Relaxed surfaces of Sc2SbTe (P63/mmc)

Miller indices refer to the conventional cell with roughly a = 4.2 Å, c = 13.7 Å. A slab's termination, or an adsorbate's site, needn't be the most stable one. Unless it was free, the lattice is the bulk crystal's, which may come from another functional.

A (0001) slab (2 Sb, 4 Sc and 2 Te atoms), relaxed in RPBE with the first 4 atoms held:
8
Lattice="4.2008 0 0 -2.1004 3.638 0 0 0 26.9034" pbc="T T F"
Sc 0 2.425 10.696
Te 2.1 1.213 12.533
Sc 0 2.425 14.37
Sb 0 0 15.993
Sc 2.1 1.213 7.489
Sb 0 0 9.028
Sc 2.1 1.213 17.879
Te 0 2.425 19.414

A (0001) slab with H added as an adsorbate (1 H, 6 Sb, 12 Sc and 6 Te atoms), relaxed in RPBE with the first 15 atoms held:
25
Lattice="0 7.276 0 -6.3012 3.638 0 0 0 26.9034" pbc="T T F"
Te -4.201 2.425 6.239
Te 0 2.425 6.239
Te -2.1 6.063 6.239
Sc -2.1 1.213 7.774
Sc -4.201 4.851 7.774
Sc 0 4.851 7.774
Sb 0 0 9.66
Sb -2.1 3.638 9.66
Sb -4.201 7.276 9.66
Sc -4.201 2.425 11.283
Sc 0 2.425 11.283
Sc -2.1 6.063 11.283
Te -2.1 1.213 13.12
Te -4.201 4.851 13.12
Te 0 4.851 13.12
Sc -4.201 2.425 14.902
Sc -2.1 6.063 14.902
Sc 0 2.425 15.046
Sb -2.267 3.734 16.619
Sb 0 7.083 16.619
Sb -4.034 7.372 16.619
Sc -1.734 1.424 18.116
Sc 0 4.428 18.116
Sc -4.567 5.062 18.116
H 0 2.425 18.939

A (0001) slab (6 Sb, 12 Sc and 6 Te atoms), relaxed in RPBE with the first 15 atoms held:
24
Lattice="0 7.276 0 -6.3012 3.638 0 0 0 26.9034" pbc="T T F"
Te -4.201 2.425 6.239
Te 0 2.425 6.239
Te -2.1 6.063 6.239
Sc -2.1 1.213 7.774
Sc -4.201 4.851 7.774
Sc 0 4.851 7.774
Sb 0 0 9.66
Sb -2.1 3.638 9.66
Sb -4.201 7.276 9.66
Sc -4.201 2.425 11.283
Sc 0 2.425 11.283
Sc -2.1 6.063 11.283
Te -2.1 1.213 13.12
Te -4.201 4.851 13.12
Te 0 4.851 13.12
Sc 0 2.426 14.894
Sc -2.101 6.064 14.894
Sc -4.198 2.424 15.044
Sb -0.187 0.108 16.62
Sb -1.91 3.75 16.623
Sb -4.202 7.055 16.623
Sc -2.498 1.442 18.115
Sc -4.201 4.384 18.125
Sc -5.897 8.722 18.125

A (0001) slab with CO added as an adsorbate (1 C, 1 O, 6 Sb, 12 Sc and 6 Te atoms), relaxed in RPBE with the first 15 atoms held:
26
Lattice="0 7.276 0 -6.3012 3.638 0 0 0 26.9034" pbc="T T F"
Te -4.201 2.425 6.239
Te 0 2.425 6.239
Te -2.1 6.063 6.239
Sc -2.1 1.213 7.774
Sc -4.201 4.851 7.774
Sc 0 4.851 7.774
Sb 0 0 9.66
Sb -2.1 3.638 9.66
Sb -4.201 7.276 9.66
Sc -4.201 2.425 11.283
Sc 0 2.425 11.283
Sc -2.1 6.063 11.283
Te -2.1 1.213 13.12
Te -4.201 4.851 13.12
Te 0 4.851 13.12
Sc 0 2.665 15.036
Sc -2.306 5.941 15.006
Sc -3.995 9.579 15.006
Sb 0 0.014 15.951
Sb -2.122 3.632 16.92
Sb -4.179 7.27 16.92
Sc 0 5.359 18.04
Sc -1.621 0.938 18.104
Sc -4.68 4.576 18.104
C 0 7.07 19.141
O 0 1.161 19.43

A (0001) slab with CO added as an adsorbate (1 C, 1 O, 6 Sb, 12 Sc and 6 Te atoms), relaxed in RPBE with the first 15 atoms held:
26
Lattice="0 7.276 0 -6.3012 3.638 0 0 0 26.9034" pbc="T T F"
Te -4.201 2.425 6.239
Te 0 2.425 6.239
Te -2.1 6.063 6.239
Sc -2.1 1.213 7.774
Sc -4.201 4.851 7.774
Sc 0 4.851 7.774
Sb 0 0 9.66
Sb -2.1 3.638 9.66
Sb -4.201 7.276 9.66
Sc -4.201 2.425 11.283
Sc 0 2.425 11.283
Sc -2.1 6.063 11.283
Te -2.1 1.213 13.12
Te -4.201 4.851 13.12
Te 0 4.851 13.12
Sc -2.108 6.079 14.885
Sc -4.218 9.7 14.885
Sc -6.263 6.041 15.034
Sb -2.248 3.723 16.564
Sb -0.021 7.019 16.659
Sb -3.989 7.422 16.659
Sc -4.651 5.111 18.137
Sc -1.605 1.514 18.257
Sc -0.013 4.271 18.257
C -6.114 5.955 19.244
O -0.963 2.981 19.662

A (0001) slab (6 Sb, 12 Sc and 6 Te atoms), relaxed in RPBE with the first 15 atoms held:
24
Lattice="0 7.276 0 -6.3012 3.638 0 0 0 26.9034" pbc="T T F"
Te -4.201 2.425 6.239
Te 0 2.425 6.239
Te -2.1 6.063 6.239
Sc -2.1 1.213 7.774
Sc -4.201 4.851 7.774
Sc 0 4.851 7.774
Sb 0 0 9.66
Sb -2.1 3.638 9.66
Sb -4.201 7.276 9.66
Sc -4.201 2.425 11.283
Sc 0 2.425 11.283
Sc -2.1 6.063 11.283
Te -2.1 1.213 13.12
Te -4.201 4.851 13.12
Te 0 4.851 13.12
Sc 0 2.646 15
Sc -2.29 5.953 15.004
Sc -4.011 9.591 15.004
Sb 0 0.001 16.048
Sb -2.103 3.637 16.901
Sb -4.198 7.275 16.901
Sc -1.707 0.988 18.04
Sc -4.594 4.626 18.04
Sc 0 5.297 18.03
